Relaxed surfaces of Ca5S8Si4Li2 (P-3m1)

Miller indices refer to the conventional cell with roughly a = 4.0 Å, c = 29.5 Å. A slab's termination, or an adsorbate's site, needn't be the most stable one. Unless it was free, the lattice is the bulk crystal's, which may come from another functional.

A (0001) slab (5 Ca, 2 Li, 8 S and 4 Si atoms), relaxed in r2SCAN+rVV10:
19
Lattice="3.9949 0 0 -1.9974 3.4597 0 0 0 42.33" pbc="T T F"
Li 0 2.306 7.693
S 1.997 1.153 8.011
Si 1.997 1.153 10.167
Si 0 2.306 10.927
S 0 2.306 13.069
Ca 1.997 1.153 14.585
S 0 0 16.236
Ca 0 2.306 17.88
S 1.997 1.153 19.522
Ca 0 0 21.165
S 0 2.306 22.808
Ca 1.997 1.153 24.45
S 0 0 26.094
Ca 0 2.306 27.745
S 1.997 1.153 29.261
Si 1.997 1.153 31.403
Si 0 2.306 32.163
S 0 2.306 34.319
Li 1.997 1.153 34.637
